Relaxed structures from a DFT study of Ag on Ga's site in Ga2O3 (C2/m)

They can include metastable forms and reference structures, such as a clean host or a free molecule. Learned potentials proposed many of the starting structures, and made any amorphous part.

A periodic cell (AgGa67O102, charge -2), relaxed in HSE06:
170
Lattice="-3.3507 -4.5598 -11.2842 -1.3888 -12.1593 5.641 -10.8679 6.0797 -5.6454" pbc="T T T"
Ga -13.507 1.565 -15.273
O -12.783 -1.941 -13.673
O -12.783 1.938 -13.68
O -13.087 -4.644 -13.464
Ga -10.208 -3.047 -12.958
Ga -10.197 -0.002 -12.916
O -9.185 -4.565 -12.667
O -9.196 -1.536 -12.682
Ag -13.363 0 -12.674
Ga -13.422 -6.108 -12.297
Ga -13.401 -3.061 -12.316
O -5.387 -4.568 -11.663
O -11.501 -6.109 -11.639
O -11.472 -3.116 -11.613
O -11.309 -0.003 -11.468
O -13.571 -7.617 -10.905
O -7.426 -6.081 -10.938
O -13.571 -4.625 -10.906
O -7.453 -3.038 -10.937
O -13.531 -1.761 -10.835
Ga -11.644 -7.583 -10.255
Ga -5.569 -3.028 -10.26
Ga -11.671 -10.636 -10.23
Ga -5.536 -6.082 -10.231
Ga -11.66 -4.554 -10.23
Ga -11.7 -1.509 -10.245
Ga -11.702 1.508 -10.248
O -9.725 -7.59 -9.926
O -3.615 -6.078 -9.854
O -9.735 -4.579 -9.894
O -9.764 -1.541 -9.855
O -9.772 1.541 -9.857
Ga -8.774 -9.124 -9.624
Ga -8.737 -6.083 -9.612
Ga -8.773 -3.048 -9.609
Ga -8.813 0.002 -9.626
O -11.997 -12.158 -9.075
O -11.904 -9.088 -9.118
O -5.939 -7.624 -9.12
O -11.991 -6.079 -9.079
O -5.939 -4.536 -9.122
O -11.965 -3.062 -9.05
O -5.918 -1.509 -9.089
O -11.968 3.07 -9.059
O -12.076 0 -9.044
O -8.334 -12.165 -7.852
O -8.321 -9.123 -7.848
O -8.303 -6.083 -7.83
O -8.317 -3.043 -7.829
O -8.33 0.003 -7.845
Ga -5.453 -13.691 -7.305
Ga -5.445 -10.648 -7.307
Ga -11.593 -9.118 -7.321
Ga -5.518 -7.623 -7.328
Ga -11.56 -6.077 -7.303
Ga -5.514 -4.535 -7.33
Ga -11.546 -3.038 -7.288
Ga -5.438 -1.512 -7.317
Ga -11.565 0.006 -7.3
Ga -11.543 3.046 -7.297
O -4.474 -12.175 -7.005
O -10.581 -10.629 -7.041
O -4.473 -9.12 -7.041
O -10.576 -7.597 -7.02
O -4.709 -6.08 -7.019
O -10.566 -4.563 -6.988
O -4.467 -3.039 -7.049
O -10.575 -1.51 -6.985
O -10.568 1.52 -7.005
O -10.566 4.571 -6.985
Ga -8.693 -13.686 -6.699
Ga -8.688 -10.643 -6.692
Ga -8.686 -7.607 -6.678
Ga -8.671 -4.558 -6.669
Ga -2.527 -3.019 -6.679
Ga -8.669 -1.51 -6.681
Ga -8.659 1.526 -6.691
O -6.804 -13.678 -6.021
O -6.796 -10.653 -6.013
O -12.858 -9.047 -5.98
O -6.826 -7.64 -5.982
O -12.893 -6.043 -6.004
O -6.817 -4.519 -5.979
O -6.78 -1.508 -6.011
O -6.78 1.522 -6.023
O -8.855 -12.161 -5.288
O -8.853 -9.129 -5.28
O -8.827 -6.073 -5.275
O -8.844 -3.015 -5.262
O -2.693 -1.463 -5.281
O -8.83 0.01 -5.261
O -8.818 3.046 -5.301
O -2.661 -4.323 -5.196
Ga -6.959 -12.156 -4.609
Ga -6.962 -9.119 -4.599
Ga -13.055 -7.6 -4.603
Ga -6.919 -6.082 -4.606
Ga -6.951 -3.042 -4.588
Ga -6.926 -0.015 -4.613
Ga -6.941 3.038 -4.585
O -5.063 -15.178 -4.33
O -5.05 -12.163 -4.272
O -5.063 -9.135 -4.264
O -11.141 -7.569 -4.259
O -5.011 -6.085 -4.259
O -11.153 -4.544 -4.26
O -5.051 -3.037 -4.267
O -11.17 -1.507 -4.26
O -5.013 -0.02 -4.292
O -11.189 1.501 -4.317
Ga -4.053 -13.685 -3.957
Ga -4.054 -10.643 -3.985
Ga -10.182 -9.105 -3.972
Ga -4.027 -7.624 -4.007
Ga -10.155 -6.058 -3.973
Ga -4.02 -4.551 -4.01
Ga -10.178 -3.018 -3.963
Ga -4.03 -1.538 -3.994
Ga -10.154 2.999 -3.982
Ga -10.17 0.015 -3.949
O -7.175 1.489 -3.472
O -7.311 -10.639 -3.448
O -7.293 -7.592 -3.436
O -7.286 -4.569 -3.436
O -7.284 -1.523 -3.436
O -3.602 -13.594 -2.193
O -3.596 -10.616 -2.208
O -9.701 -9.105 -2.204
O -3.609 -7.602 -2.209
O -9.699 -6.076 -2.205
O -3.6 -4.556 -2.212
O -9.719 -3.053 -2.192
O -3.582 -1.524 -2.217
O -3.584 1.513 -2.215
Ga -6.84 -10.63 -1.679
Ga -6.828 -7.595 -1.666
Ga -6.817 -4.559 -1.669
Ga -6.823 -1.521 -1.662
O -5.855 -12.143 -1.383
O -5.847 -9.118 -1.382
O -5.838 -6.081 -1.376
O -11.964 -4.561 -1.389
O -5.831 -3.04 -1.381
Ga -3.931 -9.108 -1.052
Ga -3.927 -6.078 -1.071
Ga -3.917 -3.041 -1.057
Ga -3.929 -0.008 -1.056
Ga -3.936 -12.127 -1.035
Ga -10.041 -7.594 -1.04
Ga -10.048 -4.567 -1.037
O -2.033 -9.114 -0.359
O -8.155 -7.594 -0.358
O -2.05 -6.088 -0.367
O -8.153 -4.556 -0.378
O -2.029 -3.033 -0.371
O -10.204 -6.076 0.339
O -4.093 -4.571 0.346
O -4.094 -10.625 0.36
O -4.089 -7.607 0.357
Ga -2.196 -10.638 1.04
Ga -2.206 -7.601 1.043
Ga -2.214 -4.575 1.031
O -6.408 -9.12 1.35
O -6.399 -6.086 1.353
Ga -5.444 -10.649 1.655
Ga -5.426 -7.606 1.657
O -2.532 -12.152 2.202
O -2.549 -9.124 2.202
O -2.568 -6.093 2.204
Ga -2.081 -12.162 3.974

A periodic cell (AgGa67O102, charge -1, net moment 1 μB), relaxed in HSE06:
170
Lattice="-3.3507 -4.5598 -11.2842 -1.3888 -12.1593 5.641 -10.8679 6.0797 -5.6454" pbc="T T T"
Ga -13.523 1.513 -15.268
O -13.057 -4.563 -13.507
O -13.061 -1.523 -13.5
O -13.075 1.517 -13.494
Ga -10.171 -3.04 -12.955
Ga -10.184 -0.009 -12.946
O -9.182 -1.521 -12.674
O -9.181 -4.552 -12.641
Ga -13.394 -6.077 -12.341
Ga -13.4 -3.046 -12.344
Ga -13.42 -0.003 -12.34
O -11.507 -6.075 -11.655
O -11.514 -3.043 -11.664
O -11.536 0.006 -11.662
O -5.385 -4.559 -11.646
O -7.429 -3.033 -10.95
O -13.569 -7.61 -10.935
O -7.441 -6.077 -10.929
O -13.552 -4.563 -10.941
O -13.578 -1.514 -10.939
Ga -11.685 -7.611 -10.252
Ga -11.695 -1.503 -10.26
Ga -11.682 -10.642 -10.236
Ga -5.559 -6.082 -10.233
Ga -11.662 -4.555 -10.24
Ga -5.55 -3.036 -10.237
Ga -11.696 1.526 -10.245
O -9.799 -1.489 -9.971
O -9.783 -7.608 -9.94
O -3.642 -6.083 -9.918
O -9.746 -4.54 -9.872
O -9.788 1.524 -9.917
Ga -8.784 -9.112 -9.603
Ga -8.781 -6.093 -9.622
Ga -8.769 -2.986 -9.638
Ga -8.789 0.006 -9.62
O -12.026 -12.163 -9.08
O -12.032 -9.127 -9.081
O -5.864 -7.612 -9.087
O -12.048 -6.095 -9.114
O -5.887 -4.56 -9.082
O -12.059 -3.017 -9.118
O -5.806 -1.498 -9.109
O -12.046 0.012 -9.088
O -12.056 3.04 -9.082
O -8.109 -2.709 -8.001
O -8.225 -6.279 -7.91
O -8.329 0.085 -7.853
O -8.32 -12.165 -7.842
O -8.339 -9.159 -7.83
Ga -5.429 -10.643 -7.306
Ga -11.574 -9.131 -7.304
Ga -5.447 -7.61 -7.304
Ga -11.616 -6.105 -7.331
Ga -5.443 -4.562 -7.301
Ga -11.612 -3.009 -7.34
Ga -5.456 -1.521 -7.317
Ga -11.568 0.014 -7.317
Ga -11.58 3.05 -7.314
O -10.719 -4.557 -7.102
O -4.438 -12.161 -7.026
O -10.589 -10.651 -7.012
O -4.438 -9.126 -7.028
O -10.601 -7.607 -7.017
O -4.453 -6.088 -7.03
O -4.455 -3.036 -7.026
O -10.586 -1.51 -7.046
O -10.591 1.538 -7.021
O -10.587 4.563 -7.015
Ga -8.657 -13.684 -6.689
Ga -8.671 -10.659 -6.669
Ag -8.675 -4.549 -6.723
Ga -2.552 -3.043 -6.69
Ga -8.647 -1.471 -6.715
Ga -8.672 1.555 -6.685
Ga -8.671 -7.632 -6.65
O -6.765 -13.676 -6.02
O -6.761 -10.66 -6.003
O -12.923 -9.129 -6.011
O -6.743 -7.658 -5.983
O -12.927 -6.098 -6
O -6.744 -1.465 -5.984
O -6.767 1.548 -6.004
O -6.688 -4.572 -5.928
O -8.826 -12.172 -5.274
O -8.826 -9.185 -5.265
O -2.719 -4.559 -5.284
O -2.715 -1.523 -5.279
O -8.825 0.042 -5.29
O -8.832 3.052 -5.281
O -8.805 -2.873 -5.235
O -8.797 -6.357 -5.133
Ga -6.912 -12.151 -4.611
Ga -6.917 -9.128 -4.589
Ga -13.089 -7.603 -4.598
Ga -6.955 -6.106 -4.57
Ga -6.947 -3.031 -4.593
Ga -6.93 0.007 -4.605
Ga -6.933 3.043 -4.598
O -5.019 -15.206 -4.286
O -4.994 -12.154 -4.285
O -4.996 -9.137 -4.267
O -11.198 -7.621 -4.254
O -11.125 -4.569 -4.301
O -5.032 -3.033 -4.251
O -11.168 -1.515 -4.276
O -5.018 0.019 -4.262
O -11.156 1.514 -4.282
O -5.028 -6.087 -4.248
Ga -4.038 -13.686 -3.982
Ga -4.004 -10.645 -3.978
Ga -10.177 -9.123 -3.985
Ga -4.039 -7.603 -3.976
Ga -10.178 -6.115 -3.968
Ga -4.054 -4.559 -3.978
Ga -10.162 -3.03 -3.992
Ga -4.051 -1.512 -3.977
Ga -10.163 -0.004 -3.998
Ga -10.178 3.036 -3.986
O -7.251 -10.646 -3.437
O -7.205 -7.642 -3.397
O -7.307 -4.56 -3.426
O -7.252 -1.498 -3.426
O -7.276 1.525 -3.443
O -3.582 -13.684 -2.206
O -3.563 -10.645 -2.199
O -9.718 -9.093 -2.209
O -3.584 -7.6 -2.197
O -9.731 -6.078 -2.19
O -3.59 -4.557 -2.201
O -9.718 -3.039 -2.21
O -3.584 -1.514 -2.204
O -3.568 1.522 -2.211
Ga -6.818 -10.643 -1.661
Ga -6.828 -4.559 -1.662
Ga -6.81 -1.514 -1.659
Ga -6.799 -7.61 -1.629
O -5.834 -12.163 -1.375
O -5.835 -6.073 -1.352
O -11.964 -4.56 -1.385
O -5.835 -3.042 -1.374
O -5.82 -9.134 -1.342
Ga -10.057 -4.556 -1.051
Ga -3.936 -12.164 -1.044
Ga -3.92 -9.123 -1.039
Ga -10.059 -7.59 -1.041
Ga -3.926 -6.074 -1.041
Ga -3.928 -3.036 -1.043
Ga -3.918 0.007 -1.046
O -2.049 -9.1 -0.358
O -8.16 -7.597 -0.354
O -2.04 -6.071 -0.366
O -8.171 -4.565 -0.366
O -2.045 -3.037 -0.365
O -4.079 -10.637 0.363
O -4.092 -7.589 0.372
O -10.218 -6.085 0.366
O -4.092 -4.555 0.375
Ga -2.182 -10.643 1.036
Ga -2.204 -7.597 1.047
Ga -2.201 -4.564 1.044
O -6.411 -9.11 1.379
O -6.422 -6.075 1.379
Ga -5.416 -10.627 1.66
Ga -5.429 -7.588 1.671
O -2.541 -12.152 2.204
O -2.528 -9.126 2.197
O -2.544 -6.081 2.206
Ga -2.089 -12.155 3.979
Ga -2.078 -9.118 3.972

A periodic cell (AgGa67O102, net moment 2 μB), relaxed in HSE06:
170
Lattice="-3.3507 -4.5598 -11.2842 -1.3888 -12.1593 5.641 -10.8679 6.0797 -5.6454" pbc="T T T"
Ga -13.518 1.517 -15.265
O -13.058 -4.563 -13.498
O -13.068 -1.521 -13.494
O -13.057 1.521 -13.492
Ga -10.177 -3.046 -12.95
Ga -10.177 -0.01 -12.951
O -9.186 -4.563 -12.663
O -9.19 -1.528 -12.657
Ga -13.404 -6.082 -12.34
Ga -13.405 -3.044 -12.34
Ga -13.402 0.001 -12.335
O -11.515 -6.085 -11.657
O -11.521 -3.04 -11.655
O -11.519 -0.005 -11.651
O -5.386 -4.561 -11.647
O -13.569 -7.603 -10.933
O -7.439 -6.079 -10.931
O -13.571 -4.558 -10.937
O -7.441 -3.046 -10.92
O -13.571 -1.52 -10.93
Ga -11.689 -10.652 -10.252
Ga -11.688 -4.55 -10.256
Ga -11.685 -7.601 -10.241
Ga -5.552 -6.078 -10.237
Ga -5.545 -3.04 -10.24
Ga -11.685 -1.517 -10.243
Ga -11.688 1.519 -10.24
O -9.769 -7.601 -9.885
O -3.639 -6.081 -9.914
O -9.781 -4.549 -9.932
O -9.775 -1.519 -9.916
O -9.78 1.511 -9.913
Ga -8.79 -9.135 -9.646
Ga -8.79 -6.066 -9.649
Ga -8.785 -3.037 -9.624
Ga -8.784 -0.003 -9.624
O -12.029 -12.167 -9.083
O -12.052 -9.137 -9.109
O -5.894 -7.599 -9.079
O -12.053 -6.063 -9.111
O -5.879 -4.555 -9.085
O -12.031 -3.034 -9.087
O -5.887 -1.522 -9.08
O -12.032 0.001 -9.084
O -12.013 3.045 -9.083
O -8.247 -9.254 -7.902
O -8.248 -5.947 -7.905
O -8.328 -3.012 -7.851
O -8.325 0.011 -7.85
O -8.329 -12.188 -7.847
Ga -5.435 -13.681 -7.305
Ga -5.44 -10.645 -7.306
Ga -11.617 -9.149 -7.331
Ga -5.407 -7.6 -7.315
Ga -11.617 -6.051 -7.333
Ga -5.44 -4.557 -7.306
Ga -11.571 -3.031 -7.312
Ga -5.437 -1.519 -7.305
Ga -11.572 0.005 -7.31
Ga -11.569 3.041 -7.306
O -10.702 -7.599 -7.092
O -4.446 -12.163 -7.02
O -10.587 -10.642 -7.026
O -4.443 -9.129 -7.023
O -4.441 -6.071 -7.021
O -10.588 -4.557 -7.03
O -4.448 -3.038 -7.016
O -10.582 -1.513 -7.021
O -10.581 1.521 -7.019
O -10.578 4.559 -7.024
Ga -8.666 -13.699 -6.684
Ga -8.669 -10.685 -6.676
Ag -8.67 -7.6 -6.661
Ga -8.67 -4.515 -6.679
Ga -2.545 -3.041 -6.684
Ga -8.669 -1.501 -6.69
Ga -8.669 1.523 -6.686
O -6.773 -13.689 -6.003
O -6.761 -10.664 -5.993
O -12.921 -9.132 -6.001
O -12.921 -6.066 -6.001
O -6.763 -4.537 -5.997
O -6.776 -1.51 -6.007
O -6.778 1.521 -6.003
O -6.677 -7.6 -5.945
O -8.829 -12.18 -5.278
O -2.704 -4.561 -5.28
O -8.83 -3.02 -5.284
O -2.699 -1.518 -5.278
O -8.832 0.005 -5.284
O -8.831 3.037 -5.282
O -8.811 -9.237 -5.23
O -8.812 -5.962 -5.232
Ga -6.927 -12.167 -4.595
Ga -6.919 -9.138 -4.573
Ga -13.063 -7.599 -4.606
Ga -6.922 -6.063 -4.575
Ga -6.931 -3.033 -4.601
Ga -6.94 0.001 -4.598
Ga -6.944 3.035 -4.596
O -5.021 -15.201 -4.27
O -5.016 -12.167 -4.265
O -5.014 -9.127 -4.254
O -11.136 -7.6 -4.303
O -5.018 -6.076 -4.255
O -11.168 -4.55 -4.274
O -5.022 -3.033 -4.266
O -11.159 -1.519 -4.278
O -5.03 0.002 -4.268
O -11.16 1.521 -4.275
Ga -4.03 -13.685 -3.977
Ga -4.028 -10.648 -3.976
Ga -10.183 -9.133 -3.97
Ga -4.034 -7.6 -3.979
Ga -10.183 -6.066 -3.971
Ga -4.037 -4.553 -3.977
Ga -10.172 -3.036 -3.985
Ga -4.036 -1.514 -3.979
Ga -10.174 0.001 -3.985
Ga -10.171 3.038 -3.985
O -7.261 -10.655 -3.425
O -7.29 -7.6 -3.437
O -7.262 -4.543 -3.429
O -7.28 -1.518 -3.443
O -7.286 1.517 -3.439
O -3.575 -13.681 -2.201
O -3.579 -10.642 -2.199
O -9.719 -9.118 -2.202
O -3.582 -7.6 -2.203
O -9.717 -6.079 -2.204
O -3.578 -4.556 -2.205
O -9.712 -3.042 -2.213
O -3.576 -1.52 -2.207
O -3.581 1.511 -2.204
Ga -6.819 -10.642 -1.65
Ga -6.828 -7.598 -1.663
Ga -6.819 -4.555 -1.656
Ga -6.825 -1.521 -1.669
O -5.835 -12.163 -1.365
O -5.837 -9.117 -1.371
O -5.836 -6.08 -1.376
O -11.965 -4.561 -1.379
O -5.833 -3.035 -1.359
Ga -3.931 -12.161 -1.04
Ga -3.927 -9.118 -1.045
Ga -10.059 -7.599 -1.046
Ga -3.924 -6.08 -1.05
Ga -10.055 -4.558 -1.049
Ga -3.92 -3.039 -1.05
Ga -3.923 -0.006 -1.048
O -2.041 -9.114 -0.363
O -8.17 -7.603 -0.367
O -2.04 -6.077 -0.364
O -8.164 -4.558 -0.368
O -2.037 -3.039 -0.36
O -4.096 -10.633 0.366
O -4.092 -7.597 0.364
O -10.224 -6.088 0.352
O -4.091 -4.559 0.353
Ga -2.21 -10.636 1.048
Ga -2.203 -7.601 1.044
Ga -2.205 -4.562 1.047
O -6.423 -9.122 1.372
O -6.43 -6.092 1.355
Ga -5.434 -10.638 1.665
Ga -5.433 -7.604 1.663
O -2.532 -12.163 2.203
O -2.547 -9.118 2.206
O -2.532 -6.085 2.2
Ga -2.086 -12.16 3.98

A periodic cell (AgGa67O102, charge +1, net moment 1 μB), relaxed in HSE06:
170
Lattice="-3.3507 -4.5598 -11.2842 -1.3888 -12.1593 5.641 -10.8679 6.0797 -5.6454" pbc="T T T"
Ga -13.527 -1.518 -15.264
Ga -13.521 1.517 -15.268
O -13.061 -4.56 -13.493
O -13.067 -1.518 -13.491
O -13.078 1.52 -13.491
Ga -10.179 -3.038 -12.951
Ga -10.175 -0.003 -12.942
O -9.191 -4.558 -12.651
O -9.186 -1.523 -12.66
Ga -13.404 -6.075 -12.33
Ga -13.407 -3.039 -12.337
Ga -13.407 0 -12.335
O -5.391 -4.561 -11.656
O -11.522 0.003 -11.65
O -11.513 -6.077 -11.643
O -11.516 -3.04 -11.649
O -7.438 -3.038 -10.95
O -13.567 -7.601 -10.925
O -7.446 -6.077 -10.928
O -13.567 -4.561 -10.928
O -13.574 -1.516 -10.93
Ga -5.553 -6.086 -10.253
Ga -5.551 -3.038 -10.257
Ga -11.692 -1.504 -10.252
Ga -11.676 -10.638 -10.228
Ga -11.678 -7.602 -10.243
Ga -11.687 -4.552 -10.247
Ga -11.687 1.524 -10.239
O -9.762 -7.591 -9.897
O -3.648 -6.079 -9.908
O -9.767 -4.541 -9.883
O -9.782 -1.496 -9.927
O -9.778 1.526 -9.913
Ga -8.789 -3.009 -9.684
Ga -8.775 -9.117 -9.615
Ga -8.788 -6.065 -9.649
Ga -8.78 0.016 -9.636
O -12.024 -12.155 -9.073
O -12.014 -9.114 -9.077
O -5.909 -7.595 -9.076
O -12.018 -6.077 -9.089
O -5.916 -4.561 -9.102
O -12.03 -3.028 -9.094
O -5.888 -1.526 -9.087
O -12.033 0.007 -9.081
O -12.038 3.04 -9.079
O -8.313 -12.164 -7.855
O -8.227 -2.88 -7.927
O -8.314 0.048 -7.861
O -8.322 -9.123 -7.837
O -8.318 -6.107 -7.837
Ga -5.406 -4.561 -7.358
Ga -5.434 -10.642 -7.305
Ga -11.563 -9.129 -7.301
Ga -5.443 -7.606 -7.302
Ga -11.585 -6.109 -7.318
Ga -11.589 -2.995 -7.327
Ga -5.445 -1.522 -7.31
Ga -11.568 0.019 -7.31
Ga -11.569 3.049 -7.307
O -10.597 -4.549 -7.08
O -4.443 -12.161 -7.024
O -10.571 -10.645 -7.013
O -4.449 -9.121 -7.018
O -10.573 -7.603 -7.007
O -4.459 -6.081 -7.012
O -4.457 -3.041 -7.011
O -10.567 -1.504 -7.031
O -10.576 1.533 -7.016
O -10.577 4.565 -7.014
Ga -8.66 -13.683 -6.708
Ga -8.66 -10.659 -6.689
Ga -2.536 -3.04 -6.69
Ga -8.66 -1.434 -6.701
Ga -8.666 1.555 -6.688
Ga -8.674 -7.658 -6.631
Ag -8.669 -4.547 -6.639
O -6.774 -13.683 -6.014
O -6.773 -10.647 -6.005
O -12.908 -9.121 -6.009
O -6.773 -7.61 -5.99
O -12.902 -6.078 -6.014
O -6.781 -4.557 -6.034
O -6.779 -1.515 -5.996
O -6.779 1.525 -6.001
O -8.826 -12.165 -5.287
O -8.827 -9.146 -5.265
O -2.705 -4.559 -5.282
O -8.83 -3.018 -5.295
O -2.7 -1.518 -5.284
O -8.831 0.005 -5.284
O -8.831 3.046 -5.276
O -8.814 -6.219 -5.187
Ga -6.936 -12.167 -4.6
Ga -6.928 -9.147 -4.585
Ga -13.079 -7.607 -4.597
Ga -6.91 -3.008 -4.564
Ga -6.936 0.018 -4.598
Ga -6.941 3.048 -4.587
Ga -6.935 -6.138 -4.534
O -5.032 -15.204 -4.274
O -5.026 -12.165 -4.276
O -5.021 -9.127 -4.27
O -11.175 -7.615 -4.265
O -5.031 -6.081 -4.275
O -11.136 -4.575 -4.317
O -5.022 -3.043 -4.278
O -11.149 -1.52 -4.291
O -5.031 -0.001 -4.267
O -11.162 1.522 -4.273
Ga -4.044 -13.685 -3.982
Ga -4.038 -10.648 -3.981
Ga -10.174 -9.124 -3.971
Ga -4.04 -7.606 -3.98
Ga -4.032 -4.566 -3.978
Ga -10.203 -3.046 -3.96
Ga -4.035 -1.516 -3.985
Ga -10.173 0.005 -3.98
Ga -10.199 -6.105 -3.939
O -7.274 -4.558 -3.459
O -7.277 -10.655 -3.435
O -7.262 -7.64 -3.405
O -7.297 -1.512 -3.437
O -7.288 1.523 -3.439
O -3.584 -13.682 -2.207
O -3.579 -10.645 -2.207
O -9.707 -9.099 -2.202
O -3.585 -7.603 -2.206
O -9.708 -6.074 -2.186
O -3.59 -4.563 -2.204
O -9.704 -3.042 -2.208
O -3.589 -1.525 -2.209
O -3.576 1.517 -2.22
Ga -6.827 -10.647 -1.66
Ga -6.829 -4.563 -1.666
Ga -6.828 -1.516 -1.659
Ga -6.817 -7.614 -1.629
O -5.841 -12.167 -1.37
O -5.832 -9.135 -1.359
O -5.84 -6.081 -1.379
O -11.959 -4.558 -1.387
O -5.844 -3.04 -1.383
Ga -3.93 -12.161 -1.053
Ga -3.925 -9.126 -1.051
Ga -3.922 0.001 -1.067
Ga -10.055 -7.592 -1.03
Ga -3.926 -6.083 -1.046
Ga -10.054 -4.555 -1.03
Ga -3.93 -3.044 -1.05
O -2.03 -9.121 -0.37
O -2.037 -6.08 -0.364
O -8.161 -4.554 -0.361
O -2.043 -3.037 -0.362
O -8.165 -7.597 -0.347
O -4.084 -10.642 0.358
O -4.086 -7.603 0.359
O -10.214 -6.075 0.369
O -4.092 -4.559 0.363
Ga -2.203 -10.644 1.039
Ga -2.204 -7.594 1.044
Ga -2.206 -4.558 1.049
O -6.419 -9.116 1.373
O -6.413 -6.075 1.374
Ga -5.43 -10.637 1.65
Ga -5.428 -7.598 1.658
O -2.531 -12.158 2.199
O -2.516 -9.123 2.194
O -2.54 -6.081 2.204
Ga -2.085 -12.156 3.978
Ga -2.083 -9.119 3.976

A periodic cell (AgGa67O102, charge +2), relaxed in HSE06:
170
Lattice="-3.3507 -4.5598 -11.2842 -1.3888 -12.1593 5.641 -10.8679 6.0797 -5.6454" pbc="T T T"
Ga -13.527 1.516 -15.266
O -13.064 -4.558 -13.488
O -13.073 -1.519 -13.492
O -13.062 1.52 -13.493
Ga -10.166 -3.044 -12.946
Ga -10.165 -0.014 -12.948
O -9.171 -1.526 -12.658
O -9.187 -4.567 -12.645
Ga -13.409 -6.074 -12.332
Ga -13.391 -3.04 -12.334
Ga -13.389 0.001 -12.337
O -11.503 0.003 -11.652
O -11.514 -6.082 -11.638
O -5.392 -4.569 -11.647
O -11.504 -3.043 -11.644
O -13.579 -7.6 -10.919
O -7.442 -6.09 -10.934
O -13.563 -4.56 -10.927
O -7.436 -3.046 -10.93
O -13.552 -1.519 -10.93
Ga -5.55 -6.081 -10.26
Ga -11.682 -10.645 -10.244
Ga -11.703 -7.596 -10.245
Ga -11.679 -4.552 -10.247
Ga -5.56 -3.054 -10.233
Ga -11.668 -1.52 -10.239
Ga -11.68 1.514 -10.243
O -9.782 -7.601 -9.884
O -3.648 -6.084 -9.908
O -9.76 -4.561 -9.879
O -9.758 -1.518 -9.913
O -9.754 1.521 -9.934
Ga -8.793 -9.113 -9.68
Ga -8.794 -6.088 -9.68
Ga -8.769 -3.033 -9.63
Ga -8.777 -0.001 -9.613
O -12.011 -12.157 -9.08
O -12.019 -9.12 -9.084
O -5.924 -7.603 -9.105
O -12.021 -6.076 -9.083
O -5.924 -4.579 -9.075
O -12.014 -3.039 -9.081
O -5.906 -1.531 -9.077
O -12.01 0.001 -9.083
O -11.998 3.039 -9.091
O -8.306 -12.174 -7.858
O -8.309 -3.024 -7.851
O -8.32 -9.118 -7.84
O -8.324 -6.079 -7.839
O -8.312 0.016 -7.846
Ga -5.373 -7.601 -7.38
Ga -5.437 -13.679 -7.306
Ga -5.439 -10.641 -7.308
Ga -11.592 -9.165 -7.318
Ga -11.596 -6.033 -7.317
Ga -5.444 -4.563 -7.306
Ga -11.564 -3.024 -7.306
Ga -5.446 -1.526 -7.302
Ga -11.559 0.007 -7.306
Ga -11.563 3.043 -7.308
O -10.587 -7.599 -7.061
O -4.456 -12.156 -7.01
O -10.555 -10.645 -7.019
O -4.451 -9.121 -7.006
O -4.451 -6.079 -7.005
O -10.563 -4.552 -7.016
O -4.461 -3.047 -7.01
O -10.567 -1.512 -7.014
O -10.568 1.528 -7.022
O -10.57 4.563 -7.032
Ga -8.653 -13.713 -6.701
Ga -8.665 -10.728 -6.673
Ga -8.673 -4.471 -6.669
Ga -2.547 -3.041 -6.696
Ga -8.662 -1.488 -6.689
Ga -8.663 1.528 -6.676
Ag -8.669 -7.599 -6.615
O -6.78 -13.678 -6.006
O -6.792 -10.612 -6.003
O -12.9 -9.116 -6.015
O -6.78 -7.597 -6.05
O -12.903 -6.086 -6.013
O -6.796 -4.588 -6
O -6.785 -1.526 -6
O -6.781 1.525 -5.997
O -8.825 -12.151 -5.278
O -8.833 -9.101 -5.283
O -8.837 -6.096 -5.282
O -2.691 -4.557 -5.286
O -8.832 -3.047 -5.271
O -2.706 -1.524 -5.284
O -8.83 0.004 -5.278
O -8.825 3.047 -5.281
Ga -6.938 -12.186 -4.588
Ga -13.091 -7.599 -4.605
Ga -6.94 -3.017 -4.587
Ga -6.946 0.008 -4.586
Ga -6.935 3.039 -4.59
Ga -6.884 -9.166 -4.543
Ga -6.886 -6.037 -4.544
O -5.043 -15.208 -4.269
O -5.037 -12.157 -4.27
O -5.006 -9.12 -4.282
O -11.154 -7.596 -4.323
O -5.007 -6.087 -4.282
O -11.151 -4.552 -4.29
O -5.036 -3.05 -4.269
O -11.163 -1.512 -4.268
O -5.036 -0.003 -4.274
O -11.163 1.524 -4.267
Ga -4.058 -13.686 -3.98
Ga -4.024 -10.652 -3.98
Ga -4.006 -7.604 -3.98
Ga -4.024 -4.555 -3.987
Ga -10.179 -3.026 -3.967
Ga -4.052 -1.523 -3.989
Ga -10.172 0.006 -3.978
Ga -10.165 3.04 -3.986
Ga -10.225 -9.112 -3.935
Ga -10.231 -6.077 -3.933
O -7.257 -7.6 -3.473
O -7.305 -10.649 -3.435
O -7.304 -4.553 -3.434
O -7.29 -1.516 -3.433
O -7.283 1.525 -3.432
O -3.592 -13.683 -2.208
O -3.577 -10.646 -2.207
O -9.696 -9.106 -2.201
O -3.576 -7.605 -2.207
O -9.7 -6.079 -2.199
O -3.581 -4.568 -2.213
O -9.713 -3.038 -2.198
O -3.582 -1.527 -2.218
O -3.572 1.504 -2.218
Ga -6.828 -7.602 -1.669
Ga -6.833 -4.557 -1.652
Ga -6.83 -1.521 -1.661
Ga -6.833 -10.645 -1.65
O -5.846 -12.164 -1.381
O -5.839 -9.123 -1.4
O -5.843 -6.079 -1.387
O -11.966 -4.56 -1.382
O -5.842 -3.042 -1.364
Ga -3.937 -12.164 -1.054
Ga -3.924 -9.126 -1.053
Ga -3.924 -6.088 -1.059
Ga -3.921 -3.046 -1.071
Ga -3.923 -0.01 -1.064
Ga -10.056 -7.594 -1.023
Ga -10.062 -4.553 -1.035
O -2.035 -9.123 -0.364
O -8.159 -7.592 -0.364
O -2.036 -6.077 -0.364
O -8.167 -4.559 -0.352
O -2.04 -3.042 -0.373
O -4.088 -7.6 0.35
O -4.092 -4.56 0.348
O -4.09 -10.646 0.353
O -10.221 -6.079 0.363
Ga -2.212 -10.63 1.044
Ga -2.205 -7.596 1.046
Ga -2.196 -4.567 1.023
O -6.412 -9.123 1.363
O -6.409 -6.079 1.396
Ga -5.42 -7.61 1.648
Ga -5.431 -10.647 1.651
O -2.522 -12.158 2.197
O -2.542 -9.117 2.202
O -2.569 -6.069 2.207
Ga -2.09 -12.158 3.981
